Relaxed point defects in Lu6PtCl10 (P-1)

Each is one defect in a periodic cell, named by the atoms that it adds and removes. Nearby atoms may have rearranged, and its site needn't be the most stable one. Unless it was free, the lattice is the bulk crystal's, which may come from another functional.

One interstitial Pt atom (Cl30Lu18Pt4, charge -4), loosely relaxed in r2SCAN+rVV10:
52
Lattice="-3.511 4.8981 7.8649 -5.818 3.2913 -7.8603 -11.216 -8.2129 -0.0141" pbc="T T T"
Cl -9.421 1.44 -6.87
Lu -15.059 -4.526 -6.571
Lu -6.879 1.867 -6.238
Cl -12.968 -3.459 -5.211
Cl -5.144 2.668 -4.325
Cl -11.606 2.353 -4.177
Cl -7.892 0.828 -3.616
Cl -14.573 0.726 -3.535
Cl -17.265 -1.802 -3.084
Cl -11.226 -1.058 -2.679
Cl -14.431 -2.936 -2.187
Cl -7.737 -2.921 -2.19
Lu -5.758 1.269 -1.993
Lu -12.542 1.171 -1.77
Lu -8.247 6.089 -1.783
Lu -8.815 -0.584 -1.518
Lu -15.587 -0.682 -1.366
Cl -13.765 3.606 -1.25
Cl -7.008 3.629 -1.251
Cl -11.294 -4.466 -1.052
Cl -10.111 1.775 -0.831
Lu -5.659 -2.175 -0.746
Cl -16.941 1.716 -0.742
Cl -3.569 1.731 -0.567
Lu -12.591 -2.271 -0.477
Pt -6.826 0.023 0.04
Pt -13.627 -0.03 0.257
Lu -12.338 -6.184 0.629
Cl -17.046 -1.803 0.633
Cl -10.127 -1.783 0.712
Lu -7.957 2.242 0.836
Cl -13.972 -3.943 1.017
Lu -14.622 2.224 1.028
Cl -6.727 -3.609 1.297
Lu -4.825 0.613 1.591
Cl -9.271 4.395 1.653
Cl -10.146 -5.418 1.904
Lu -7.867 -1.265 2.046
Lu -11.886 0.187 2.199
Lu -14.753 -1.502 2.299
Cl -12.514 2.948 2.346
Cl -5.854 2.968 2.336
Cl -2.382 0.878 2.745
Cl -9.294 0.922 2.884
Pt -13.628 -3.421 3.887
Cl -16.815 -1.54 4.064
Cl -13.696 0.394 4.063
Cl -7.782 3.942 5.137
Lu -4.888 4.412 5.146
Cl -4.683 1.705 5.373
Lu -13.457 -1.693 5.768
Pt -3.511 4.783 7.503

One interstitial Pt atom (Cl30Lu18Pt4, charge -1, atomic moments summing to 0.7 μB), loosely relaxed in r2SCAN+rVV10:
52
Lattice="-3.511 4.8981 7.8649 -5.818 3.2913 -7.8603 -11.216 -8.2129 -0.0141" pbc="T T T"
Cl -12.381 -0.267 -6.496
Lu -15.019 -4.586 -5.891
Cl -15.348 -1.849 -5.664
Lu -6.859 2.094 -5.69
Cl -12.518 -4.044 -5.015
Pt -5.678 3.856 -3.973
Cl -8.102 0.714 -3.797
Cl -11.333 -0.988 -2.971
Cl -7.824 -3.008 -2.303
Lu -5.849 1.312 -2.273
Cl -14.878 -2.99 -2.222
Lu -12.689 1.218 -2.09
Cl -11.045 -4.292 -1.69
Lu -8.898 -0.706 -1.66
Lu -15.761 -0.583 -1.594
Cl -7.189 3.754 -1.399
Cl -13.768 3.608 -1.288
Lu -12.678 -2.322 -0.965
Lu -5.785 -2.211 -0.867
Cl -3.583 1.843 -0.905
Cl -10.333 1.652 -0.791
Cl -17.004 1.773 -0.768
Lu -8.395 6.079 -0.738
Pt -6.917 0.056 -0.185
Pt -13.715 -0.083 -0.072
Pt -11.24 -8.006 0.169
Cl -17.096 -1.783 0.532
Cl -10.269 -1.768 0.571
Cl -3.482 -1.578 0.682
Lu -8 2.281 0.675
Lu -14.756 2.164 0.792
Cl -9.635 4.478 1.034
Cl -13.456 -3.781 1.236
Lu -4.91 0.767 1.3
Lu -11.678 0.5 1.444
Lu -11.949 -5.993 1.829
Lu -14.704 -1.383 1.947
Lu -7.894 -1.189 1.892
Cl -5.908 3.07 2.054
Cl -12.664 2.787 2.242
Cl -9.309 1.026 2.728
Cl -2.896 1.1 2.942
Cl -7.794 6.104 3.213
Cl -12.562 -0.974 3.558
Cl -5.879 -0.695 3.577
Cl -9.025 -2.329 4.164
Cl -15.639 -2.456 4.335
Cl -12.433 -4.186 5.073
Cl -7.805 3.65 5.112
Cl -4.634 2.285 5.624
Lu -13.642 -1.808 6.085
Lu -5.607 4.549 6.489

One interstitial Cl atom (Cl31Lu18Pt3, charge +1), loosely relaxed in r2SCAN+rVV10:
52
Lattice="-3.511 4.8981 7.8649 -5.818 3.2913 -7.8603 -11.216 -8.2129 -0.0141" pbc="T T T"
Lu -15.038 -4.264 -6.471
Lu -6.843 1.993 -5.953
Cl -12.787 -3.702 -5.259
Cl -8.291 4.141 -5.022
Cl -11.613 2.293 -4.403
Cl -4.699 2.443 -4.351
Cl -7.789 0.767 -3.773
Cl -14.538 0.739 -3.588
Cl -17.966 -1.167 -2.772
Cl -11.38 -1.092 -2.752
Cl -7.694 -2.901 -2.683
Cl -14.638 -2.846 -2.145
Lu -5.706 1.211 -2.106
Lu -12.411 1.264 -1.96
Lu -8.863 -0.66 -1.709
Lu -15.575 -0.588 -1.489
Cl -13.745 3.554 -1.443
Cl -6.809 3.622 -1.381
Cl -9.971 1.828 -1.191
Cl -11.851 -4.623 -1.13
Lu -5.718 -2.275 -1.016
Lu -8.309 5.881 -0.951
Cl -17 1.676 -0.801
Cl -3.409 1.62 -0.656
Lu -12.601 -2.206 -0.562
Pt -6.827 -0.081 -0.152
Pt -13.51 0.088 0.212
Cl -10.046 -2.132 0.292
Cl -3.396 -1.809 0.547
Cl -17.09 -1.648 0.652
Lu -7.902 2.168 0.652
Lu -14.691 2.278 0.768
Lu -12.317 -6.021 0.927
Cl -6.758 -3.68 1.068
Cl -9.2 4.513 1.229
Cl -13.925 -3.651 1.342
Lu -4.854 0.536 1.459
Lu -7.954 -1.371 1.813
Cl -10.203 -5.286 2.242
Lu -14.766 -1.215 2.177
Cl -5.861 2.823 2.176
Cl -12.864 3.205 2.344
Lu -11.964 0.754 2.481
Cl -9.312 0.862 2.604
Cl -11.946 -1.81 3.273
Cl -15.912 -2.444 4.225
Cl -13.853 0.313 4.237
Cl -7.861 3.882 4.875
Cl -4.592 1.915 5.532
Lu -13.549 -2.122 5.622
Lu -5.531 4.236 6.266
Pt -14.709 -3.306 7.719

One interstitial Cl atom (Cl31Lu18Pt3, charge -1), relaxed in r2SCAN+rVV10:
52
Lattice="-3.511 4.8981 7.8649 -5.818 3.2913 -7.8603 -11.216 -8.2129 -0.0141" pbc="T T T"
Pt -16.845 -4.864 -7.669
Lu -6.943 2.125 -5.777
Lu -15.142 -4.158 -5.719
Cl -12.521 -3.53 -5.166
Cl -11.516 2.383 -4.243
Cl -5.534 3.209 -3.788
Cl -14.667 0.757 -3.709
Cl -7.98 0.754 -3.648
Cl -11.22 -1.044 -2.855
Cl -18.116 -1.127 -2.815
Cl -14.54 -2.85 -2.593
Cl -7.894 -2.918 -2.303
Lu -12.596 1.16 -2.027
Lu -5.832 1.249 -1.992
Cl -10.302 5.249 -1.995
Lu -15.746 -0.663 -1.599
Lu -8.887 -0.64 -1.503
Cl -11.349 -4.604 -1.428
Cl -7.46 3.438 -1.332
Lu -5.779 -2.23 -0.908
Lu -12.672 -2.277 -0.842
Cl -3.369 1.722 -0.692
Cl -10.314 1.653 -0.591
Lu -8.126 5.954 -0.575
Pt -13.759 -0.057 -0.034
Pt -6.858 -0.02 0
Cl -16.732 -2.512 0.06
Cl -3.384 -1.691 0.64
Lu -14.732 2.252 0.635
Cl -10.292 -1.773 0.65
Lu -12.225 -5.914 0.797
Lu -7.957 2.191 0.918
Cl -6.677 -3.62 1.238
Cl -13.597 -3.65 1.272
Lu -11.786 0.525 1.546
Lu -4.842 0.613 1.511
Cl -9.169 4.593 1.585
Lu -15.042 -1.269 1.958
Lu -7.881 -1.294 1.996
Cl -12.62 2.942 2.093
Cl -10.273 -4.99 2.263
Cl -5.851 2.873 2.325
Cl -2.551 1.128 2.793
Cl -9.349 0.89 2.862
Cl -17.56 -1.447 2.969
Cl -12.838 -0.806 3.6
Cl -15.24 -3.006 4.262
Cl -7.806 3.988 5.083
Lu -13.442 -2.091 5.99
Cl -7.866 0.378 6.401
Lu -5.313 4.342 6.416
Cl -11.009 -1.36 6.647

One interstitial Cl atom (Cl31Lu18Pt3, charge -3), loosely relaxed in r2SCAN+rVV10:
52
Lattice="-3.511 4.8981 7.8649 -5.818 3.2913 -7.8603 -11.216 -8.2129 -0.0141" pbc="T T T"
Pt -17.009 -4.856 -7.801
Lu -14.805 -4.338 -6.485
Cl -11.925 -0.102 -6.346
Lu -6.815 2.081 -5.802
Cl -16.096 -2.224 -5.23
Cl -12.679 -3.784 -4.88
Cl -4.755 2.421 -4.126
Cl -11.571 2.561 -4.11
Cl -14.066 0.082 -3.965
Cl -7.989 0.862 -3.568
Cl -18.293 -1.242 -2.986
Cl -11.215 -1.136 -2.65
Cl -7.804 -2.814 -2.355
Cl -10.318 5.301 -2.122
Cl -15.011 -3.118 -1.964
Lu -12.702 1.137 -1.996
Lu -5.798 1.276 -1.947
Lu -15.942 -0.59 -1.569
Lu -8.87 -0.621 -1.427
Cl -7.097 3.596 -1.284
Cl -11.415 -4.492 -1.173
Lu -5.749 -2.199 -0.818
Lu -12.878 -2.315 -0.73
Lu -8.123 6.095 -0.712
Cl -10.329 1.669 -0.583
Cl -3.436 1.754 -0.582
Pt -13.857 -0.019 0.003
Cl -8.23 -5.342 0.072
Pt -6.846 0.007 0.067
Cl -3.356 -1.661 0.628
Lu -14.981 2.237 0.718
Cl -10.333 -1.703 0.796
Lu -12.148 -5.931 0.949
Lu -7.919 2.234 0.911
Cl -17.29 -2.135 1.144
Cl -9.268 4.539 1.419
Cl -13.652 -3.642 1.501
Lu -11.864 0.57 1.585
Lu -4.802 0.597 1.564
Lu -14.991 -1.19 2.043
Lu -7.877 -1.304 2.066
Cl -12.736 2.936 2.151
Cl -5.822 2.855 2.37
Cl -9.333 0.951 2.85
Cl -2.457 0.978 2.898
Cl -13.131 -0.391 3.748
Cl -15.751 -2.474 4.283
Cl -10.652 -1.646 5.098
Cl -7.9 3.948 5.065
Lu -13.104 -2.074 6.091
Lu -5.408 4.382 6.345
Cl -7.997 0.336 6.446

One interstitial Cl atom (Cl31Lu18Pt3, charge -2, atomic moments summing to 0.5 μB), loosely relaxed in r2SCAN+rVV10:
52
Lattice="-3.511 4.8981 7.8649 -5.818 3.2913 -7.8603 -11.216 -8.2129 -0.0141" pbc="T T T"
Pt -16.969 -4.869 -7.815
Lu -14.834 -4.329 -6.421
Cl -11.942 -0.088 -6.324
Lu -6.817 2.094 -5.804
Cl -16.113 -2.224 -5.22
Cl -12.666 -3.796 -4.877
Cl -4.732 2.414 -4.139
Cl -11.582 2.58 -4.097
Cl -14.102 0.098 -3.939
Cl -7.963 0.855 -3.585
Cl -18.303 -1.274 -2.908
Cl -11.212 -1.129 -2.67
Cl -7.821 -2.851 -2.297
Cl -10.399 5.297 -2.119
Cl -14.949 -3.109 -2.001
Lu -12.678 1.147 -1.99
Lu -5.798 1.26 -1.951
Lu -15.875 -0.597 -1.661
Lu -8.864 -0.623 -1.435
Cl -7.074 3.587 -1.287
Cl -11.386 -4.517 -1.189
Lu -5.743 -2.207 -0.81
Lu -12.835 -2.298 -0.733
Lu -8.245 5.995 -0.724
Cl -10.327 1.669 -0.585
Cl -3.416 1.761 -0.575
Pt -13.876 -0.016 -0.009
Cl -8.175 -5.443 0.086
Pt -6.842 0.005 0.069
Cl -3.35 -1.647 0.652
Cl -10.336 -1.707 0.786
Lu -14.905 2.268 0.778
Lu -12.158 -5.944 0.937
Lu -7.909 2.233 0.921
Cl -17.296 -2.085 1.055
Cl -9.316 4.52 1.404
Cl -13.6 -3.627 1.507
Lu -11.863 0.562 1.57
Lu -4.81 0.617 1.576
Lu -14.994 -1.202 2.029
Lu -7.873 -1.277 2.079
Cl -12.689 2.943 2.174
Cl -5.81 2.9 2.351
Cl -9.351 0.953 2.854
Cl -2.444 0.981 2.903
Cl -13.158 -0.352 3.727
Cl -15.721 -2.457 4.307
Cl -10.738 -1.667 5.074
Cl -7.882 3.946 5.074
Lu -13.214 -2.028 6.026
Lu -5.428 4.409 6.369
Cl -8.005 0.327 6.458

Lu in place of one Pt atom (Cl30Lu19Pt2, charge +1), loosely relaxed in r2SCAN+rVV10:
51
Lattice="-3.511 4.8981 7.8649 -5.818 3.2913 -7.8603 -11.216 -8.2129 -0.0141" pbc="T T T"
Lu -15.179 -4.324 -6.693
Cl -9.27 1.358 -6.451
Lu -6.73 2.148 -6.072
Cl -12.8 -3.953 -5.118
Cl -4.673 2.502 -4.376
Cl -7.833 0.93 -3.639
Cl -11.284 -0.904 -2.845
Cl -18.309 -1.13 -2.526
Cl -14.806 -2.864 -2.304
Lu -5.658 1.13 -2.159
Cl -8.46 -3.261 -2.107
Lu -12.67 1.327 -1.966
Lu -8.854 -0.494 -1.61
Cl -11.858 -4.501 -1.464
Lu -15.762 -0.606 -1.548
Cl -6.849 3.486 -1.344
Lu -6.038 -2.472 -1.139
Cl -13.515 3.783 -1.084
Lu -2.932 -1.08 -0.952
Lu -12.736 -2.147 -0.846
Cl -16.989 1.742 -0.693
Cl -10.175 1.745 -0.662
Cl -3.492 1.731 -0.734
Lu -8.267 5.562 -0.588
Pt -6.702 -0.171 -0.105
Pt -13.722 0.068 0.03
Cl -10.249 -1.708 0.541
Cl -17.111 -1.81 0.645
Lu -12.347 -6.096 0.735
Lu -7.726 2.11 0.792
Lu -14.656 2.244 1.09
Cl -6.864 -3.731 1.201
Cl -13.615 -3.638 1.284
Lu -11.616 0.565 1.511
Cl -9.08 4.353 1.535
Lu -4.755 0.515 1.587
Lu -7.865 -1.354 1.935
Cl -10.228 -5.267 2.016
Lu -14.797 -1.308 1.962
Cl -5.665 2.883 2.167
Cl -12.489 2.851 2.434
Cl -9.169 0.902 2.784
Cl -2.366 1.059 2.842
Cl -12.184 -1.184 3.451
Cl -5.858 -0.753 3.686
Cl -8.928 -2.441 4.214
Cl -15.234 -2.131 4.443
Cl -8.04 3.76 4.724
Cl -4.488 2.378 5.515
Lu -13.252 -0.797 5.779
Lu -3.628 4.736 6.773

Lu in place of one Pt atom (Cl30Lu19Pt2, charge +3), loosely relaxed in r2SCAN+rVV10:
51
Lattice="-3.511 4.8981 7.8649 -5.818 3.2913 -7.8603 -11.216 -8.2129 -0.0141" pbc="T T T"
Cl -9.062 1.551 -6.791
Lu -15.38 -4.432 -6.561
Cl -15.84 -1.997 -5.626
Lu -6.744 1.322 -5.518
Cl -7.489 4.118 -5.42
Cl -12.928 -3.839 -5.167
Cl -4.65 2.218 -4.267
Cl -11.638 2.388 -4.173
Cl -8.021 1.255 -3.286
Cl -11.273 -0.905 -2.803
Cl -9.631 4.628 -2.783
Cl -7.975 -2.94 -2.277
Cl -14.945 -2.797 -2.243
Lu -12.66 1.331 -1.912
Lu -5.624 1.394 -1.801
Lu -8.841 -0.599 -1.485
Lu -15.825 -0.421 -1.516
Cl -11.37 -4.41 -1.413
Cl -6.75 3.705 -1.088
Cl -13.495 3.778 -1.075
Lu -5.87 -2.35 -0.928
Lu -12.819 -2.116 -0.944
Lu -8.392 6.041 -0.881
Cl -10.228 1.621 -0.539
Cl -3.254 1.823 -0.319
Lu -1.338 -0.135 -0.208
Pt -6.716 -0.073 0.032
Pt -13.776 0.107 0.065
Cl -17.339 -1.641 0.615
Cl -10.3 -1.747 0.687
Lu -12.096 -5.343 0.861
Lu -7.84 2.103 0.856
Lu -14.607 2.371 1.096
Cl -9.269 4.315 1.109
Cl -6.911 -3.711 1.195
Cl -13.788 -3.477 1.339
Lu -4.701 0.413 1.628
Lu -11.687 0.506 1.634
Lu -7.89 -1.327 2.014
Lu -14.93 -1.062 2.04
Cl -5.557 2.965 2.158
Cl -12.409 2.96 2.362
Cl -9.215 0.955 2.873
Cl -12.788 -0.907 3.704
Cl -8.993 -2.306 4.288
Cl -16.054 -2.187 4.262
Lu -5.063 3.459 4.658
Cl -12.384 -4.243 5.003
Cl -7.502 3.886 5.336
Lu -13.87 -2.13 5.892
Cl -11.623 -1.61 7.196

Lu in place of one Pt atom (Cl30Lu19Pt2, charge -1), loosely relaxed in r2SCAN+rVV10:
51
Lattice="-3.511 4.8981 7.8649 -5.818 3.2913 -7.8603 -11.216 -8.2129 -0.0141" pbc="T T T"
Cl -9.456 1.097 -6.836
Lu -15.386 -4.406 -6.694
Lu -7.059 2.188 -6.106
Cl -12.782 -3.999 -5.141
Cl -8.054 4.375 -4.793
Cl -4.916 2.447 -4.485
Cl -11.484 2.277 -4.138
Cl -7.965 0.891 -3.628
Cl -11.192 -0.995 -2.77
Cl -18.369 -0.9 -2.5
Cl -14.863 -2.733 -2.449
Lu -5.738 1.247 -2.169
Cl -10.165 5.312 -2.224
Cl -8.026 -3.029 -2.123
Lu -12.599 1.236 -1.948
Cl -11.462 -4.405 -1.496
Lu -15.775 -0.502 -1.512
Lu -8.732 -0.542 -1.483
Cl -3.368 2.188 -1.542
Cl -13.754 3.582 -1.28
Cl -6.589 3.602 -1.185
Lu -12.802 -2.24 -0.924
Lu -3.128 -0.318 -0.857
Lu -5.821 -2.378 -0.826
Cl -10.143 1.695 -0.632
Cl -17.028 1.804 -0.64
Lu -8.234 5.529 -0.583
Pt -13.7 0.011 0.025
Pt -6.577 -0.016 0.017
Lu -12.488 -6.193 0.565
Cl -10.135 -1.697 0.621
Cl -17.151 -1.728 0.657
Lu -7.602 2.219 0.936
Lu -14.691 2.216 1.01
Cl -13.654 -3.698 1.169
Cl -6.842 -3.704 1.368
Lu -11.596 0.538 1.496
Cl -9.16 4.355 1.518
Lu -4.627 0.579 1.832
Cl -10.349 -5.344 1.958
Lu -14.755 -1.307 1.991
Lu -7.779 -1.237 2.011
Cl -5.551 2.997 2.315
Cl -12.547 2.799 2.404
Cl -9.165 0.963 2.813
Cl -12.259 -1.159 3.42
Cl -8.917 -2.398 4.226
Cl -15.406 -2.433 4.268
Cl -8.112 3.702 4.881
Lu -13.444 -1.407 5.787
Lu -3.832 4.538 6.748

Lu in place of one Pt atom (Cl30Lu19Pt2, charge -3), loosely relaxed in r2SCAN+rVV10:
51
Lattice="-3.511 4.8981 7.8649 -5.818 3.2913 -7.8603 -11.216 -8.2129 -0.0141" pbc="T T T"
Cl -9.364 1.121 -6.913
Lu -15.262 -4.423 -6.602
Lu -6.945 2.159 -6.074
Cl -12.723 -3.971 -5.062
Cl -4.845 2.438 -4.318
Cl -11.585 2.472 -4.167
Cl -7.949 0.874 -3.67
Cl -11.329 -1.002 -2.864
Cl -18.304 -0.951 -2.587
Cl -14.819 -2.854 -2.278
Cl -7.948 -3.007 -2.172
Lu -5.715 1.084 -2.08
Lu -12.673 1.252 -2.021
Lu -8.832 -0.598 -1.6
Cl -11.416 -4.382 -1.492
Lu -15.792 -0.585 -1.462
Cl -6.772 3.552 -1.317
Lu -2.743 -0.586 -1.157
Cl -3.461 2.07 -0.985
Lu -12.724 -2.218 -0.813
Lu -5.709 -2.164 -0.824
Cl -10.274 1.727 -0.746
Cl -16.996 1.805 -0.6
Lu -8.229 5.553 -0.459
Pt -13.717 0.036 0.019
Pt -6.903 0.01 0.013
Lu -12.355 -6.218 0.599
Cl -10.258 -1.711 0.599
Cl -17.074 -1.827 0.724
Lu -14.747 2.247 0.932
Lu -7.625 2.293 0.958
Lu -4.528 0.484 1.234
Cl -13.484 -3.636 1.32
Cl -6.803 -3.645 1.375
Lu -11.597 0.633 1.431
Cl -9.369 4.356 1.513
Lu -7.836 -1.209 2.048
Lu -14.698 -1.25 2.063
Cl -10.312 -5.395 2.15
Cl -5.433 2.894 2.159
Cl -12.622 2.859 2.355
Cl -9.244 0.997 2.836
Cl -2.399 1.032 2.92
Cl -12.329 -0.924 3.489
Cl -9.032 -2.467 4.228
Cl -15.416 -2.5 4.308
Cl -8.038 3.734 4.686
Cl -4.466 2.171 5.687
Lu -13.432 -1.479 5.897
Cl -8.068 0.32 6.5
Lu -3.581 4.575 6.874

Lu in place of one Pt atom (Cl30Lu19Pt2, charge +2, atomic moments summing to 0.6 μB), loosely relaxed in r2SCAN+rVV10:
51
Lattice="-3.511 4.8981 7.8649 -5.818 3.2913 -7.8603 -11.216 -8.2129 -0.0141" pbc="T T T"
Cl -9.121 1.525 -6.765
Lu -15.374 -4.446 -6.58
Cl -15.844 -1.992 -5.657
Lu -6.782 1.352 -5.52
Cl -7.494 4.14 -5.409
Cl -12.919 -3.83 -5.187
Cl -4.672 2.239 -4.257
Cl -11.632 2.374 -4.175
Cl -8.029 1.25 -3.261
Cl -9.584 4.631 -2.858
Cl -11.253 -0.91 -2.799
Cl -7.931 -2.929 -2.256
Cl -14.943 -2.797 -2.253
Lu -12.656 1.326 -1.929
Lu -5.621 1.389 -1.799
Cl -11.382 -4.408 -1.465
Lu -8.827 -0.592 -1.462
Lu -15.836 -0.419 -1.514
Cl -6.724 3.704 -1.07
Cl -13.493 3.781 -1.113
Lu -5.829 -2.324 -0.886
Lu -12.822 -2.118 -0.94
Lu -8.4 6.01 -0.877
Cl -10.222 1.645 -0.536
Cl -3.264 1.811 -0.305
Lu -1.308 -0.175 -0.155
Pt -13.761 0.114 0.044
Pt -6.709 -0.06 0.054
Cl -17.312 -1.646 0.607
Cl -10.296 -1.748 0.687
Lu -12.094 -5.371 0.808
Lu -7.813 2.12 0.879
Lu -14.612 2.367 1.062
Cl -6.892 -3.703 1.221
Cl -9.209 4.327 1.198
Cl -13.765 -3.481 1.329
Lu -11.69 0.513 1.631
Lu -4.694 0.436 1.657
Lu -7.894 -1.319 2.017
Lu -14.907 -1.059 2.016
Cl -5.582 2.945 2.251
Cl -12.422 2.964 2.36
Cl -9.216 0.957 2.88
Cl -12.781 -0.912 3.699
Cl -16.078 -2.214 4.094
Cl -9.004 -2.317 4.27
Lu -5.076 3.488 4.793
Cl -12.383 -4.261 5.002
Cl -7.566 3.936 5.321
Lu -13.971 -2.184 5.874
Cl -11.655 -1.619 7.157

Lu in place of one Pt atom (Cl30Lu19Pt2, charge -2, atomic moments summing to 0.7 μB), loosely relaxed in r2SCAN+rVV10:
51
Lattice="-3.511 4.8981 7.8649 -5.818 3.2913 -7.8603 -11.216 -8.2129 -0.0141" pbc="T T T"
Cl -9.257 0.672 -7.338
Lu -15.54 -4.53 -6.774
Cl -12.585 -0.393 -6.393
Lu -7.176 2.035 -6.121
Cl -12.736 -4.011 -5.146
Cl -4.944 2.245 -4.594
Cl -7.929 4.154 -4.572
Cl -11.356 2.312 -4.042
Cl -14.647 0.774 -3.687
Cl -7.979 0.679 -3.616
Cl -17.921 -0.937 -2.949
Cl -11.098 -1.041 -2.685
Cl -14.717 -2.794 -2.416
Lu -5.802 1.308 -2.201
Cl -7.979 -2.927 -2.062
Lu -12.571 1.155 -1.957
Cl -3.389 2.172 -1.696
Lu -15.688 -0.566 -1.503
Cl -11.295 -4.525 -1.44
Lu -8.675 -0.526 -1.31
Cl -6.672 3.679 -1.312
Lu -8.123 5.896 -0.959
Lu -12.689 -2.337 -0.857
Lu -5.81 -2.393 -0.708
Cl -17.099 1.721 -0.607
Cl -10.135 1.691 -0.612
Lu -3.539 -0.142 -0.478
Pt -13.632 -0.048 0.04
Pt -6.444 0.086 0.14
Lu -12.524 -6.146 0.641
Cl -17.165 -1.708 0.577
Cl -10.049 -1.653 0.796
Lu -7.654 2.338 0.847
Lu -14.712 2.177 0.916
Cl -9.209 4.463 1.121
Cl -13.609 -3.667 1.282
Lu -11.583 0.566 1.536
Cl -10.353 -5.476 2.038
Lu -14.719 -1.251 2.062
Lu -7.639 -1.097 2.146
Lu -4.615 1.056 2.237
Cl -5.777 3.399 2.241
Cl -12.635 2.784 2.407
Cl -9.164 1.087 2.826
Cl -12.438 -0.824 3.613
Cl -15.489 -2.562 4.223
Cl -8.06 3.776 5.026
Cl -4.366 2.231 5.354
Lu -13.489 -1.977 5.812
Cl -8.291 0.116 6.352
Lu -4.26 4.577 6.875

Lu in place of one Cl atom (Cl29Lu19Pt3, charge +2, atomic moments summing to 1.1 μB), loosely relaxed in r2SCAN+rVV10:
51
Lattice="-3.511 4.8981 7.8649 -5.818 3.2913 -7.8603 -11.216 -8.2129 -0.0141" pbc="T T T"
Pt -16.994 -4.881 -7.781
Cl -12.422 -0.588 -6.582
Lu -15.017 -4.208 -6.215
Lu -6.87 2.035 -5.767
Cl -12.33 -3.918 -4.989
Cl -4.706 2.339 -4.163
Cl -7.937 0.815 -3.641
Cl -11.059 -0.427 -3.509
Cl -14.743 0.847 -3.514
Cl -14.944 -2.826 -2.872
Cl -17.982 -1.031 -2.7
Cl -8.121 -2.951 -2.267
Lu -12.506 -2.158 -2.256
Cl -10.33 5.318 -2.194
Lu -5.926 1.122 -1.997
Lu -12.497 1.329 -2.044
Lu -9.194 -0.648 -1.454
Lu -15.564 -0.726 -1.433
Cl -13.823 3.539 -1.326
Cl -6.863 3.642 -1.272
Cl -11.811 -4.491 -1.213
Lu -6.062 -2.382 -0.831
Cl -10.235 2.046 -0.77
Lu -8.26 5.957 -0.756
Cl -16.904 1.552 -0.562
Cl -3.547 1.652 -0.578
Pt -13.214 -0.418 -0.125
Pt -7.042 -0.063 0.036
Lu -11.347 -2.507 0.734
Cl -16.948 -1.719 0.738
Cl -3.455 -1.735 0.674
Lu -14.503 2.042 0.771
Lu -12.431 -6.041 0.917
Lu -7.804 2.347 0.897
Lu -11.281 0.706 1.423
Cl -9.166 4.595 1.399
Lu -4.913 0.46 1.538
Cl -10.166 -4.824 1.828
Cl -13.452 -3.775 1.999
Lu -14.529 -1.376 2.016
Lu -8.166 -1.1 2.123
Cl -12.512 2.901 2.136
Cl -5.657 2.904 2.213
Cl -2.542 0.898 2.895
Cl -9.174 1.281 3.009
Cl -12.6 -0.759 3.758
Cl -5.976 -0.476 3.752
Cl -15.78 -2.361 4.297
Cl -7.986 3.837 5.176
Lu -13.592 -2.127 5.879
Lu -5.52 4.299 6.388

Lu in place of one Cl atom (Cl29Lu19Pt3, charge +4), loosely relaxed in r2SCAN+rVV10:
51
Lattice="-3.511 4.8981 7.8649 -5.818 3.2913 -7.8603 -11.216 -8.2129 -0.0141" pbc="T T T"
Pt -16.979 -4.89 -7.819
Cl -12.482 -0.437 -6.613
Lu -15.02 -4.25 -6.224
Lu -6.865 2.02 -5.811
Cl -12.317 -3.856 -4.985
Cl -8.316 4.159 -4.945
Cl -4.754 2.335 -4.159
Cl -14.75 0.811 -3.562
Cl -7.941 0.827 -3.602
Cl -11.136 -0.58 -3.51
Cl -15.053 -2.88 -2.775
Cl -17.978 -1.081 -2.708
Cl -8.266 -2.906 -2.237
Lu -12.674 -2.216 -2.232
Lu -12.55 1.307 -2.123
Lu -5.912 1.209 -1.949
Lu -9.173 -0.528 -1.501
Lu -15.607 -0.697 -1.414
Cl -13.829 3.537 -1.344
Cl -6.779 3.67 -1.132
Cl -11.565 -4.251 -1.045
Cl -10.256 2.021 -0.955
Lu -6.066 -2.384 -0.937
Lu -8.343 5.92 -0.852
Cl -3.534 1.678 -0.569
Cl -16.887 1.581 -0.538
Pt -13.2 -0.435 -0.124
Pt -7.012 -0.008 0.021
Cl -3.442 -1.749 0.621
Cl -16.936 -1.66 0.795
Lu -14.469 2.077 0.782
Lu -12.403 -6.068 0.931
Lu -11.508 -2.473 1.056
Lu -7.68 2.435 1.059
Lu -11.18 0.806 1.262
Cl -9.283 4.535 1.304
Lu -4.812 0.424 1.555
Cl -10.253 -4.823 1.954
Cl -13.63 -3.845 1.97
Lu -8.105 -1.203 1.977
Lu -14.562 -1.332 2.057
Cl -12.459 2.886 2.139
Cl -5.547 2.849 2.342
Cl -9.117 1.181 2.998
Cl -12.324 -1.128 3.596
Cl -5.972 -0.566 3.665
Cl -15.773 -2.193 4.354
Cl -8.036 3.909 5.16
Cl -4.614 2.028 5.636
Lu -13.527 -2.168 5.861
Lu -5.527 4.346 6.351
